Relaxed structures from a DFT study of Cu substituting for Ru at the coincidence interface of RuAl(110) with Ti-terminated TiN(111)

They can include metastable forms and reference structures, such as a clean host or a free molecule. Learned potentials proposed many of the starting structures, and made any amorphous part.

A periodic cell (Al78CuN63Ru77Ti84), relaxed in r2SCAN with the first 68 atoms held:
303
Lattice="-2.9827 8.4365 0 -17.8964 -4.2182 0 0.049 0.2962 22.4024" pbc="T T T"
N -12.57 -0.913 18.349
N -15.535 -0.338 18.343
N -14.607 4.693 18.337
N -14.542 -3.151 18.364
N -17.485 -2.55 18.403
N -9.612 -1.518 18.416
N -18.515 0.248 18.357
N -7.617 0.705 18.439
N -10.617 1.309 18.4
N -13.598 1.882 18.378
N -16.556 2.457 18.387
N -19.497 3.048 18.406
N -8.658 3.514 18.415
N -11.647 4.104 18.364
N -3.623 5.074 18.389
N -6.622 5.694 18.447
N -4.571 7.875 18.431
N -4.587 0.071 18.464
N -2.596 2.283 18.455
N -5.631 2.909 18.454
N -9.627 6.313 18.472
Ti -12.896 -2.577 19.523
Ti -15.791 -1.997 19.533
Ti -11.995 2.434 19.497
Ti -0.883 2.808 19.515
Ti -14.958 3.036 19.514
Ti -12.997 5.222 19.54
Ti -4.922 6.165 19.546
Ti -7.98 -0.923 19.558
Ti -10.929 -0.317 19.562
Ti -13.887 0.222 19.587
Ti -2.849 0.608 19.623
Ti -16.855 0.752 19.596
Ti -5.904 1.201 19.615
Ti -8.972 1.828 19.593
Ti -3.946 3.429 19.582
Ti -17.883 3.623 19.553
Ti -7.011 4.033 19.61
Ti -10.038 4.619 19.611
Ti -1.94 5.539 19.564
Ti -7.95 6.827 19.589
Ti -2.895 8.449 19.572
Ru -15.34 4.634 21.64
Ru -18.453 4.808 21.649
Ru -12.335 0.42 21.672
Ru -9.36 0.365 21.673
Ru -15.378 0.53 21.69
Ru -18.414 0.641 21.697
Ru -0.652 0.641 21.748
Ru -12.19 4.625 21.726
Ru -3.452 4.836 21.716
Ru -6.486 0.363 21.788
Ru -9.165 4.659 21.817
Ru -6.302 4.822 21.774
Al -10.859 -1.746 21.929
Al -13.932 -1.593 21.899
Al -17.003 -1.483 21.92
Ru -3.638 0.549 21.852
Al -13.752 2.548 21.922
Al -10.732 2.527 21.921
Al -16.845 2.63 21.941
Al -7.798 2.546 21.99
Al -4.996 2.647 22.024
Al -2.088 2.718 21.974
Al -19.919 2.755 21.967
Al -10.791 6.669 22.092
Al -4.99 6.977 22.1
Al -7.888 6.814 22.215
Al -16.952 -3.952 1.541
Ru -15.444 -1.883 1.536
Ru -12.42 -1.936 1.526
Al -16.935 0.245 1.503
Al -13.9 0.185 1.482
Al -10.906 0.156 1.51
Ru -15.396 2.308 1.541
Al -16.918 4.434 1.493
Al -13.886 4.38 1.504
Al -2.028 4.486 1.542
Ru -9.427 -1.961 1.602
Ru -18.442 -1.842 1.586
Al -7.955 0.175 1.602
Al -2.039 0.27 1.63
Ru -12.382 2.272 1.555
Ru -9.413 2.278 1.6
Ru -6.462 2.312 1.645
Ru -18.423 2.362 1.558
Ru -3.508 2.356 1.634
Al -10.881 4.366 1.598
Al -4.97 4.454 1.613
Ru -3.507 6.604 1.641
Al -5.013 0.22 1.679
Al -7.901 4.406 1.664
Ru -9.438 6.494 1.735
Ru -6.46 6.568 1.741
Al -13.92 -1.91 3.647
Ru -18.415 0.224 3.644
Ru -15.404 0.208 3.586
Ru -12.415 0.194 3.615
Ru -18.401 4.434 3.64
Ru -15.408 4.417 3.617
Al -16.916 -1.891 3.682
Al -10.933 -1.914 3.683
Ru -9.44 0.195 3.677
Ru -6.475 0.204 3.747
Ru -0.503 0.236 3.705
Al -19.89 2.336 3.726
Al -16.914 2.321 3.661
Al -13.91 2.309 3.657
Al -10.921 2.306 3.705
Al -2.001 2.333 3.748
Ru -12.423 4.407 3.663
Ru -9.436 4.415 3.735
Ru -3.496 4.446 3.693
Ru -3.488 0.225 3.755
Al -7.949 2.315 3.762
Al -4.977 2.324 3.781
Ru -6.451 4.434 3.753
Al -10.951 6.525 3.779
Al -7.952 6.54 3.839
Al -4.959 6.558 3.811
Al -16.877 0.2 5.642
Al -13.933 0.205 5.678
Al -10.93 0.224 5.738
Al -16.902 4.414 5.734
Al -13.925 4.433 5.745
Al -2.015 4.416 5.738
Ru -15.405 -1.918 5.762
Ru -12.42 -1.895 5.765
Ru -9.454 -1.883 5.837
Al -7.962 0.228 5.831
Al -1.97 0.213 5.84
Ru -18.392 2.266 5.832
Ru -15.423 2.312 5.759
Ru -12.439 2.334 5.776
Ru -9.45 2.344 5.844
Al -19.871 4.416 5.786
Al -10.954 4.442 5.806
Ru -18.381 -1.871 5.865
Al -4.974 0.218 5.865
Ru -6.467 2.332 5.894
Ru -3.474 2.313 5.881
Al -7.959 4.444 5.859
Al -4.955 4.428 5.855
Ru -6.455 6.542 5.908
Ru -3.458 6.527 5.87
Ru -9.462 6.555 5.897
Al -13.887 -1.908 7.83
Cu -18.374 0.155 7.832
Ru -15.493 0.17 7.782
Ru -12.456 0.253 7.781
Al -13.983 2.337 7.845
Al -16.822 -2.01 7.899
Al -10.937 -1.854 7.909
Ru -0.46 0.174 7.946
Ru -9.47 0.276 7.911
Al -16.872 2.33 7.885
Al -10.999 2.379 7.908
Ru -18.353 4.366 7.89
Ru -15.403 4.449 7.863
Ru -12.462 4.47 7.909
Ru -6.471 0.249 7.986
Ru -3.46 0.174 7.979
Al -1.976 2.228 7.979
Al -19.871 2.308 7.969
Al -4.948 2.317 8.022
Al -7.987 2.37 8.005
Ru -6.462 4.439 7.974
Ru -3.38 4.391 7.954
Ru -9.492 4.474 7.957
Al -4.932 6.501 8.004
Al -10.97 6.594 8.003
Al -7.974 6.551 8.019
Al -13.96 0.22 9.691
Al -11.043 0.375 9.817
Al -16.825 0.048 9.852
Al -19.735 4.315 9.948
Al -16.812 4.398 9.89
Al -14.024 4.499 9.923
Al -1.864 0.083 10.001
Al -4.913 0.202 10.02
Al -7.982 0.361 9.985
Al -1.926 4.294 9.99
Al -4.962 4.418 9.964
Al -11.102 4.516 9.992
Al -8.079 4.495 9.988
Ru -15.217 -1.963 10.056
Ru -12.364 -1.755 10.12
Ru -18.355 2.174 10.147
Ru -15.525 2.216 10.134
Ru -12.668 2.378 10.091
Ru -18.208 -2.026 10.159
Ru -9.486 -1.751 10.242
Ru -9.642 2.419 10.185
Ru -3.405 6.415 10.217
Ru -6.452 6.506 10.224
Ru -9.495 6.625 10.243
Ru -3.361 2.238 10.258
Ru -6.481 2.421 10.272
Ti -12.957 -2.583 12.296
Ti -16.007 -1.987 12.298
Ti -13.893 0.231 12.319
Ti -11.801 2.436 12.3
Ti -1.052 2.825 12.35
Ti -14.829 3.024 12.303
Ti -17.907 3.623 12.314
Ti -12.867 5.228 12.321
Ti -4.985 6.305 12.32
Ti -7.952 6.831 12.328
Ti -7.927 -1.065 12.35
Ti -10.878 -0.458 12.354
Ti -3.069 0.614 12.386
Ti -16.919 0.891 12.377
Ti -5.96 1.193 12.391
Ti -8.84 1.831 12.373
Ti -3.953 3.433 12.363
Ti -6.878 4.017 12.398
Ti -9.843 4.621 12.416
Ti -2.008 5.738 12.362
Ti -3.064 8.473 12.403
N -14.273 -1.45 13.447
N -12.214 0.742 13.439
N -16.262 -3.662 13.46
N -11.241 -2.086 13.472
N -17.269 -0.817 13.487
N -9.244 0.135 13.496
N -1.375 1.172 13.514
N -15.219 1.363 13.467
N -4.315 1.769 13.55
N -18.219 1.983 13.52
N -10.191 2.951 13.547
N -13.181 3.54 13.495
N -2.343 4.012 13.513
N -16.217 4.146 13.452
N -5.282 4.598 13.526
N -8.24 5.171 13.535
N -11.221 5.745 13.513
N -6.286 -0.471 13.566
N -7.231 2.361 13.575
N -3.326 6.811 13.56
N -6.304 7.392 13.573
Ti -14.591 -3.136 14.638
Ti -17.566 -2.519 14.687
Ti -9.576 -1.545 14.699
Ti -12.577 -0.931 14.67
Ti -15.575 -0.319 14.67
Ti -18.571 0.302 14.704
Ti -7.616 0.675 14.743
Ti -10.571 1.275 14.689
Ti -13.544 1.863 14.653
Ti -2.647 2.298 14.722
Ti -16.54 2.495 14.673
Ti -19.526 3.117 14.705
Ti -11.568 4.092 14.722
Ti -14.568 4.7 14.671
Ti -3.643 5.133 14.718
Ti -6.617 5.709 14.725
Ti -9.578 6.295 14.731
Ti -4.644 0.084 14.772
Ti -5.608 2.893 14.758
Ti -8.573 3.497 14.764
Ti -4.633 7.933 14.751
N -12.908 -2.606 15.905
N -15.884 -2.004 15.922
N -10.923 -0.391 15.932
N -13.903 0.207 15.908
N -16.882 0.809 15.927
N -11.913 2.413 15.932
N -14.896 3.014 15.913
N -17.875 3.626 15.93
N -12.912 5.234 15.934
N -7.935 -0.991 15.979
N -2.973 0.624 15.994
N -5.95 1.224 16.007
N -8.93 1.82 15.977
N -0.978 2.824 15.956
N -3.966 3.431 15.984
N -6.944 4.042 15.999
N -9.927 4.641 15.98
N -1.972 5.639 15.958
N -4.959 6.249 15.988
N -7.936 6.848 16.005
N -2.965 8.452 15.96
Ti -14.213 -1.465 17.145
Ti -13.266 3.557 17.148
Ti -11.241 -2.057 17.17
Ti -17.206 -0.875 17.169
Ti -6.283 -0.45 17.24
Ti -9.281 0.164 17.213
Ti -12.261 0.759 17.181
Ti -1.292 1.141 17.229
Ti -15.222 1.346 17.189
Ti -18.197 1.922 17.198
Ti -7.271 2.356 17.24
Ti -10.273 2.962 17.19
Ti -2.314 3.941 17.209
Ti -16.231 4.162 17.154
Ti -5.305 4.565 17.238
Ti -19.194 4.759 17.193
Ti -11.269 5.78 17.223
Ti -3.27 6.755 17.215
Ti -6.266 7.377 17.247
Ti -4.268 1.754 17.272
Ti -8.296 5.193 17.258

A periodic cell (Al78CuN63Ru77Ti84), relaxed in r2SCAN with the first 68 atoms held:
303
Lattice="-2.9827 8.4365 0 -17.8964 -4.2182 0 0.049 0.2962 22.4024" pbc="T T T"
N -12.57 -0.913 18.349
N -15.535 -0.338 18.343
N -14.607 4.693 18.337
N -14.542 -3.151 18.364
N -17.485 -2.55 18.403
N -9.612 -1.518 18.416
N -18.515 0.248 18.357
N -7.617 0.705 18.439
N -10.617 1.309 18.4
N -13.598 1.882 18.378
N -16.556 2.457 18.387
N -19.497 3.048 18.406
N -8.658 3.514 18.415
N -11.647 4.104 18.364
N -3.623 5.074 18.389
N -6.622 5.694 18.447
N -4.571 7.875 18.431
N -4.587 0.071 18.464
N -2.596 2.283 18.455
N -5.631 2.909 18.454
N -9.627 6.313 18.472
Ti -12.896 -2.577 19.523
Ti -15.791 -1.997 19.533
Ti -11.995 2.434 19.497
Ti -0.883 2.808 19.515
Ti -14.958 3.036 19.514
Ti -12.997 5.222 19.54
Ti -4.922 6.165 19.546
Ti -7.98 -0.923 19.558
Ti -10.929 -0.317 19.562
Ti -13.887 0.222 19.587
Ti -2.849 0.608 19.623
Ti -16.855 0.752 19.596
Ti -5.904 1.201 19.615
Ti -8.972 1.828 19.593
Ti -3.946 3.429 19.582
Ti -17.883 3.623 19.553
Ti -7.011 4.033 19.61
Ti -10.038 4.619 19.611
Ti -1.94 5.539 19.564
Ti -7.95 6.827 19.589
Ti -2.895 8.449 19.572
Ru -15.34 4.634 21.64
Ru -18.453 4.808 21.649
Ru -12.335 0.42 21.672
Ru -9.36 0.365 21.673
Ru -15.378 0.53 21.69
Ru -18.414 0.641 21.697
Ru -0.652 0.641 21.748
Ru -12.19 4.625 21.726
Ru -3.452 4.836 21.716
Ru -6.486 0.363 21.788
Ru -9.165 4.659 21.817
Ru -6.302 4.822 21.774
Al -10.859 -1.746 21.929
Al -13.932 -1.593 21.899
Al -17.003 -1.483 21.92
Ru -3.638 0.549 21.852
Al -13.752 2.548 21.922
Al -10.732 2.527 21.921
Al -16.845 2.63 21.941
Al -7.798 2.546 21.99
Al -4.996 2.647 22.024
Al -2.088 2.718 21.974
Al -19.919 2.755 21.967
Al -10.791 6.669 22.092
Al -4.99 6.977 22.1
Al -7.888 6.814 22.215
Al -16.952 -3.955 1.531
Ru -15.447 -1.884 1.532
Ru -12.424 -1.941 1.524
Al -16.935 0.241 1.515
Al -13.912 0.182 1.496
Al -10.907 0.15 1.509
Ru -15.398 2.298 1.544
Al -16.919 4.429 1.486
Al -13.881 4.373 1.492
Ru -9.427 -1.967 1.601
Ru -18.443 -1.841 1.59
Al -7.955 0.17 1.601
Al -2.052 0.267 1.615
Ru -12.383 2.265 1.555
Ru -9.414 2.273 1.599
Ru -6.462 2.306 1.646
Ru -18.425 2.355 1.559
Ru -3.512 2.353 1.634
Al -10.884 4.36 1.599
Al -4.966 4.449 1.625
Al -2.027 4.48 1.55
Ru -3.507 6.594 1.639
Al -5.015 0.214 1.678
Al -7.902 4.401 1.663
Ru -9.44 6.488 1.735
Ru -6.46 6.561 1.74
Al -13.924 -1.918 3.643
Ru -15.424 0.193 3.618
Ru -12.42 0.184 3.613
Ru -18.405 4.426 3.632
Ru -15.395 4.407 3.594
Al -16.921 -1.903 3.683
Al -10.933 -1.921 3.68
Ru -18.415 0.22 3.661
Ru -9.439 0.186 3.673
Ru -6.474 0.195 3.748
Ru -0.524 0.219 3.674
Al -19.889 2.325 3.728
Al -16.914 2.312 3.667
Al -13.918 2.29 3.661
Al -10.926 2.295 3.706
Al -2.006 2.326 3.744
Ru -12.429 4.394 3.665
Ru -9.441 4.404 3.734
Ru -3.483 4.435 3.712
Ru -3.491 0.215 3.756
Al -7.952 2.304 3.761
Al -4.976 2.317 3.782
Ru -6.457 4.421 3.753
Al -10.954 6.513 3.779
Al -7.955 6.528 3.837
Al -4.965 6.535 3.811
Al -16.923 0.186 5.724
Al -13.929 0.189 5.68
Al -10.93 0.209 5.727
Al -19.913 4.407 5.713
Al -16.862 4.41 5.662
Ru -15.406 -1.962 5.786
Ru -18.388 -1.934 5.827
Ru -12.423 -1.91 5.759
Ru -9.46 -1.898 5.835
Al -7.964 0.21 5.827
Al -1.971 0.185 5.84
Ru -18.397 2.335 5.85
Ru -15.43 2.298 5.766
Ru -12.446 2.319 5.78
Ru -9.455 2.328 5.845
Al -13.941 4.416 5.751
Al -10.964 4.428 5.809
Al -4.968 4.41 5.85
Al -1.979 4.405 5.803
Al -4.972 0.202 5.874
Ru -6.472 2.315 5.892
Ru -3.475 2.294 5.884
Al -7.97 4.427 5.856
Ru -9.464 6.539 5.896
Ru -6.461 6.525 5.906
Ru -3.463 6.506 5.868
Al -13.841 -1.872 7.829
Ru -15.413 0.133 7.787
Ru -12.434 0.254 7.779
Cu -18.349 4.385 7.82
Al -16.881 -1.95 7.893
Al -10.951 -1.884 7.9
Ru -18.376 0.139 7.905
Ru -0.376 0.124 7.933
Ru -9.471 0.257 7.902
Al -16.888 2.22 7.902
Al -13.995 2.324 7.854
Al -10.998 2.374 7.912
Ru -15.503 4.411 7.87
Ru -12.491 4.448 7.911
Ru -6.475 0.225 7.985
Ru -3.435 0.171 7.987
Al -19.877 2.193 7.977
Al -1.932 2.234 7.985
Al -4.972 2.283 8.024
Al -7.996 2.351 8.005
Ru -3.468 4.346 7.952
Ru -6.487 4.422 7.969
Ru -9.505 4.46 7.958
Al -7.973 6.544 8.018
Al -4.94 6.482 8.001
Al -10.981 6.569 7.998
Al -13.94 0.176 9.708
Al -16.814 -0.001 9.843
Al -11.038 0.344 9.814
Al -16.808 4.329 9.941
Al -14.036 4.462 9.908
Ru -15.212 -2.062 10.018
Al -1.833 0.066 9.992
Al -4.926 0.18 10.015
Al -8 0.337 9.978
Al -1.936 4.246 9.958
Al -19.727 4.266 9.963
Al -4.997 4.396 9.973
Al -11.113 4.491 9.988
Al -8.084 4.477 9.99
Ru -12.361 -1.796 10.111
Ru -15.531 2.172 10.145
Ru -12.671 2.348 10.094
Ru -18.192 -2.075 10.172
Ru -9.491 -1.779 10.235
Ru -18.376 2.135 10.198
Ru -9.652 2.397 10.184
Ru -3.414 6.378 10.209
Ru -6.456 6.499 10.222
Ru -9.503 6.603 10.244
Ru -3.389 2.209 10.27
Ru -6.503 2.392 10.272
Ti -12.958 -2.575 12.303
Ti -16.009 -1.971 12.275
Ti -13.893 0.247 12.327
Ti -11.801 2.441 12.302
Ti -1.039 2.832 12.35
Ti -14.83 3.031 12.306
Ti -17.903 3.649 12.346
Ti -12.87 5.233 12.314
Ti -1.997 5.742 12.343
Ti -4.982 6.303 12.319
Ti -7.949 6.83 12.327
Ti -7.922 -1.064 12.353
Ti -10.872 -0.448 12.358
Ti -3.059 0.615 12.376
Ti -16.924 0.913 12.365
Ti -5.95 1.198 12.392
Ti -8.837 1.836 12.372
Ti -3.95 3.433 12.362
Ti -6.877 4.02 12.402
Ti -9.844 4.623 12.411
Ti -3.064 8.474 12.406
N -14.272 -1.439 13.443
N -12.213 0.748 13.442
N -16.267 -3.646 13.459
N -11.239 -2.079 13.472
N -17.267 -0.808 13.484
N -9.24 0.139 13.495
N -1.371 1.175 13.514
N -15.22 1.373 13.472
N -18.219 1.993 13.529
N -10.19 2.954 13.547
N -13.182 3.546 13.495
N -2.338 4.012 13.508
N -16.212 4.156 13.462
N -5.279 4.598 13.526
N -8.239 5.173 13.534
N -11.221 5.748 13.512
N -6.283 -0.469 13.563
N -4.307 1.77 13.551
N -7.227 2.363 13.576
N -3.323 6.811 13.557
N -6.302 7.392 13.571
Ti -14.592 -3.124 14.641
Ti -17.562 -2.513 14.685
Ti -9.574 -1.542 14.699
Ti -12.575 -0.926 14.673
Ti -15.575 -0.314 14.664
Ti -18.568 0.31 14.701
Ti -7.613 0.677 14.741
Ti -10.568 1.278 14.689
Ti -13.541 1.869 14.658
Ti -2.643 2.298 14.723
Ti -16.536 2.501 14.68
Ti -19.528 3.123 14.708
Ti -11.567 4.096 14.721
Ti -14.57 4.706 14.67
Ti -3.639 5.136 14.714
Ti -6.614 5.71 14.725
Ti -9.576 6.296 14.731
Ti -4.634 7.934 14.748
Ti -4.642 0.084 14.768
Ti -5.605 2.895 14.76
Ti -8.571 3.5 14.764
N -12.907 -2.601 15.907
N -15.885 -1.998 15.921
N -10.922 -0.389 15.933
N -13.903 0.21 15.909
N -16.881 0.812 15.928
N -11.912 2.416 15.933
N -14.895 3.018 15.915
N -17.876 3.631 15.932
N -12.91 5.237 15.934
N -7.934 -0.989 15.979
N -2.971 0.625 15.993
N -5.948 1.225 16.006
N -8.928 1.821 15.977
N -0.977 2.827 15.955
N -3.963 3.433 15.983
N -6.943 4.043 15.999
N -9.926 4.642 15.979
N -1.971 5.641 15.957
N -4.957 6.25 15.987
N -7.935 6.849 16.004
N -2.966 8.456 15.96
Ti -14.213 -1.463 17.144
Ti -13.267 3.559 17.149
Ti -11.24 -2.056 17.17
Ti -17.207 -0.873 17.168
Ti -6.282 -0.449 17.24
Ti -9.281 0.165 17.213
Ti -12.261 0.76 17.182
Ti -1.291 1.141 17.229
Ti -15.222 1.346 17.189
Ti -18.198 1.923 17.199
Ti -7.271 2.356 17.24
Ti -10.273 2.963 17.189
Ti -2.313 3.942 17.208
Ti -16.231 4.165 17.155
Ti -5.304 4.565 17.237
Ti -19.194 4.761 17.193
Ti -11.268 5.781 17.223
Ti -3.27 6.756 17.213
Ti -6.265 7.378 17.246
Ti -4.267 1.754 17.271
Ti -8.296 5.193 17.258

A periodic cell (Al78CuN63Ru77Ti84), relaxed in r2SCAN with the first 68 atoms held:
303
Lattice="-2.9827 8.4365 0 -17.8964 -4.2182 0 0.049 0.2962 22.4024" pbc="T T T"
N -12.57 -0.913 18.349
N -15.535 -0.338 18.343
N -14.607 4.693 18.337
N -14.542 -3.151 18.364
N -17.485 -2.55 18.403
N -9.612 -1.518 18.416
N -18.515 0.248 18.357
N -7.617 0.705 18.439
N -10.617 1.309 18.4
N -13.598 1.882 18.378
N -16.556 2.457 18.387
N -19.497 3.048 18.406
N -8.658 3.514 18.415
N -11.647 4.104 18.364
N -3.623 5.074 18.389
N -6.622 5.694 18.447
N -4.571 7.875 18.431
N -4.587 0.071 18.464
N -2.596 2.283 18.455
N -5.631 2.909 18.454
N -9.627 6.313 18.472
Ti -12.896 -2.577 19.523
Ti -15.791 -1.997 19.533
Ti -11.995 2.434 19.497
Ti -0.883 2.808 19.515
Ti -14.958 3.036 19.514
Ti -12.997 5.222 19.54
Ti -4.922 6.165 19.546
Ti -7.98 -0.923 19.558
Ti -10.929 -0.317 19.562
Ti -13.887 0.222 19.587
Ti -2.849 0.608 19.623
Ti -16.855 0.752 19.596
Ti -5.904 1.201 19.615
Ti -8.972 1.828 19.593
Ti -3.946 3.429 19.582
Ti -17.883 3.623 19.553
Ti -7.011 4.033 19.61
Ti -10.038 4.619 19.611
Ti -1.94 5.539 19.564
Ti -7.95 6.827 19.589
Ti -2.895 8.449 19.572
Ru -15.34 4.634 21.64
Ru -18.453 4.808 21.649
Ru -12.335 0.42 21.672
Ru -9.36 0.365 21.673
Ru -15.378 0.53 21.69
Ru -18.414 0.641 21.697
Ru -0.652 0.641 21.748
Ru -12.19 4.625 21.726
Ru -3.452 4.836 21.716
Ru -6.486 0.363 21.788
Ru -9.165 4.659 21.817
Ru -6.302 4.822 21.774
Al -10.859 -1.746 21.929
Al -13.932 -1.593 21.899
Al -17.003 -1.483 21.92
Ru -3.638 0.549 21.852
Al -13.752 2.548 21.922
Al -10.732 2.527 21.921
Al -16.845 2.63 21.941
Al -7.798 2.546 21.99
Al -4.996 2.647 22.024
Al -2.088 2.718 21.974
Al -19.919 2.755 21.967
Al -10.791 6.669 22.092
Al -4.99 6.977 22.1
Al -7.888 6.814 22.215
Al -16.956 -3.954 1.534
Ru -15.45 -1.881 1.531
Ru -12.426 -1.936 1.523
Al -16.937 0.245 1.507
Al -13.91 0.186 1.493
Al -10.909 0.155 1.51
Ru -15.399 2.306 1.54
Al -16.92 4.433 1.486
Al -13.89 4.379 1.501
Al -2.032 4.482 1.545
Ru -9.429 -1.963 1.597
Ru -18.444 -1.842 1.588
Al -7.957 0.173 1.602
Al -2.046 0.268 1.625
Ru -12.385 2.27 1.554
Ru -9.416 2.276 1.598
Ru -6.463 2.31 1.645
Ru -18.427 2.36 1.56
Ru -3.511 2.354 1.634
Al -10.884 4.364 1.597
Al -4.967 4.451 1.623
Ru -3.509 6.598 1.639
Al -5.016 0.218 1.679
Al -7.902 4.403 1.663
Ru -9.439 6.492 1.731
Ru -6.459 6.565 1.738
Al -13.932 -1.906 3.634
Ru -18.42 0.22 3.648
Ru -15.425 0.206 3.608
Ru -12.422 0.195 3.616
Ru -18.407 4.434 3.632
Ru -15.417 4.415 3.613
Al -16.92 -1.894 3.681
Al -10.939 -1.917 3.672
Ru -9.443 0.193 3.674
Ru -6.477 0.203 3.748
Ru -0.511 0.228 3.697
Al -19.895 2.331 3.723
Al -16.919 2.318 3.66
Al -13.919 2.304 3.658
Al -10.927 2.303 3.706
Al -2.01 2.328 3.744
Ru -12.43 4.402 3.658
Ru -9.441 4.409 3.732
Ru -3.488 4.442 3.713
Ru -3.494 0.222 3.757
Al -7.953 2.311 3.762
Al -4.981 2.323 3.782
Ru -6.455 4.43 3.753
Al -10.953 6.52 3.768
Al -7.952 6.535 3.829
Al -4.966 6.548 3.811
Ru -12.441 -1.901 5.741
Al -16.92 0.19 5.711
Al -13.93 0.208 5.68
Al -10.933 0.216 5.734
Al -16.908 4.411 5.729
Al -13.936 4.429 5.739
Ru -18.393 -1.927 5.824
Ru -15.408 -1.92 5.761
Ru -9.46 -1.894 5.817
Al -7.971 0.219 5.833
Al -1.985 0.195 5.842
Ru -18.4 2.293 5.805
Ru -15.433 2.308 5.759
Ru -12.446 2.331 5.777
Ru -9.457 2.334 5.845
Al -19.876 4.41 5.776
Al -10.959 4.436 5.803
Al -1.991 4.405 5.796
Al -4.983 0.213 5.874
Ru -6.476 2.324 5.897
Ru -3.482 2.304 5.884
Al -7.973 4.434 5.856
Al -4.973 4.42 5.857
Ru -9.459 6.549 5.877
Ru -6.467 6.535 5.907
Ru -3.467 6.517 5.87
Al -13.871 -1.914 7.834
Al -10.969 -1.872 7.832
Ru -15.421 0.165 7.783
Ru -12.442 0.247 7.784
Al -13.987 2.326 7.844
Al -16.849 -1.97 7.897
Ru -18.374 0.135 7.884
Ru -0.457 0.144 7.932
Ru -9.482 0.242 7.931
Al -16.917 2.278 7.891
Al -10.997 2.378 7.905
Ru -18.367 4.385 7.88
Ru -15.419 4.427 7.86
Ru -12.477 4.468 7.913
Al -10.967 6.583 7.937
Ru -6.492 0.237 7.997
Ru -3.465 0.182 7.989
Al -19.853 2.255 7.972
Al -4.974 2.307 8.024
Al -1.95 2.253 7.985
Al -8.006 2.359 8.005
Ru -6.497 4.438 7.975
Ru -3.463 4.38 7.954
Ru -9.51 4.472 7.963
Al -4.957 6.498 8.005
Al -7.997 6.557 8.017
Al -13.924 0.214 9.703
Al -16.835 0.039 9.828
Al -11.069 0.419 9.827
Al -19.738 4.315 9.942
Al -16.833 4.37 9.888
Al -14.065 4.451 9.92
Al -1.856 0.084 9.996
Al -4.945 0.196 10.02
Al -7.994 0.377 9.999
Al -1.923 4.28 9.951
Al -4.997 4.419 9.971
Al -11.092 4.483 9.988
Al -8.104 4.496 9.999
Ru -15.156 -1.955 10.08
Ru -12.233 -1.764 10.124
Cu -9.508 -1.737 10.089
Ru -15.535 2.195 10.145
Ru -12.677 2.402 10.094
Ru -18.19 -2.047 10.174
Ru -18.386 2.19 10.2
Ru -9.634 2.397 10.184
Ru -3.433 6.397 10.217
Ru -6.492 6.511 10.224
Ru -3.389 2.23 10.269
Ru -6.489 2.423 10.276
Ru -9.607 6.628 10.252
Ti -12.951 -2.582 12.291
Ti -16.001 -1.984 12.294
Ti -13.906 0.237 12.324
Ti -11.796 2.437 12.299
Ti -1.041 2.829 12.345
Ti -14.835 3.022 12.305
Ti -17.894 3.634 12.332
Ti -12.872 5.213 12.335
Ti -2.001 5.738 12.349
Ti -4.981 6.305 12.322
Ti -7.939 6.826 12.331
Ti -7.873 -1.047 12.397
Ti -10.882 -0.443 12.369
Ti -3.064 0.619 12.38
Ti -16.919 0.895 12.37
Ti -5.95 1.212 12.392
Ti -8.837 1.83 12.384
Ti -3.952 3.436 12.361
Ti -6.879 4.023 12.401
Ti -9.842 4.622 12.419
Ti -3.06 8.47 12.399
N -12.207 0.74 13.439
N -16.26 -3.659 13.459
N -11.236 -2.081 13.473
N -14.266 -1.449 13.452
N -17.267 -0.816 13.487
N -9.24 0.137 13.502
N -1.37 1.172 13.512
N -15.218 1.367 13.473
N -18.216 1.985 13.527
N -10.19 2.955 13.549
N -13.179 3.551 13.487
N -2.338 4.011 13.508
N -16.207 4.154 13.457
N -5.28 4.6 13.528
N -8.238 5.174 13.54
N -11.225 5.749 13.507
N -6.283 -0.465 13.567
N -4.309 1.773 13.553
N -7.227 2.367 13.58
N -3.324 6.81 13.557
N -6.306 7.393 13.571
Ti -14.589 -3.131 14.642
Ti -17.563 -2.517 14.686
Ti -9.573 -1.543 14.701
Ti -12.571 -0.932 14.667
Ti -15.572 -0.319 14.67
Ti -18.569 0.305 14.703
Ti -7.615 0.683 14.748
Ti -10.562 1.278 14.69
Ti -13.539 1.871 14.654
Ti -2.644 2.298 14.722
Ti -16.532 2.496 14.677
Ti -19.526 3.118 14.707
Ti -11.565 4.102 14.719
Ti -14.567 4.706 14.666
Ti -3.638 5.136 14.716
Ti -6.617 5.711 14.727
Ti -9.58 6.289 14.733
Ti -4.634 7.933 14.748
Ti -4.647 0.084 14.77
Ti -5.605 2.897 14.761
Ti -8.57 3.501 14.767
N -12.907 -2.603 15.908
N -15.884 -2.002 15.923
N -10.92 -0.391 15.932
N -13.9 0.209 15.906
N -16.88 0.809 15.928
N -11.911 2.415 15.932
N -14.893 3.015 15.914
N -17.874 3.627 15.931
N -12.909 5.237 15.932
N -7.934 -0.99 15.98
N -2.973 0.624 15.993
N -5.948 1.226 16.009
N -8.929 1.823 15.981
N -0.977 2.824 15.955
N -3.963 3.432 15.984
N -6.943 4.043 16.001
N -9.925 4.641 15.984
N -1.971 5.639 15.958
N -4.957 6.25 15.988
N -7.936 6.85 16.007
N -2.965 8.453 15.96
Ti -14.214 -1.464 17.146
Ti -13.266 3.557 17.149
Ti -11.241 -2.057 17.172
Ti -17.206 -0.875 17.168
Ti -6.281 -0.45 17.242
Ti -9.282 0.165 17.216
Ti -12.262 0.759 17.181
Ti -1.29 1.141 17.229
Ti -15.222 1.346 17.189
Ti -18.197 1.923 17.198
Ti -7.271 2.356 17.241
Ti -10.274 2.964 17.19
Ti -2.313 3.942 17.208
Ti -16.23 4.163 17.156
Ti -5.303 4.565 17.238
Ti -19.193 4.76 17.193
Ti -11.268 5.781 17.226
Ti -3.269 6.755 17.213
Ti -6.264 7.379 17.248
Ti -4.267 1.754 17.272
Ti -8.295 5.194 17.259
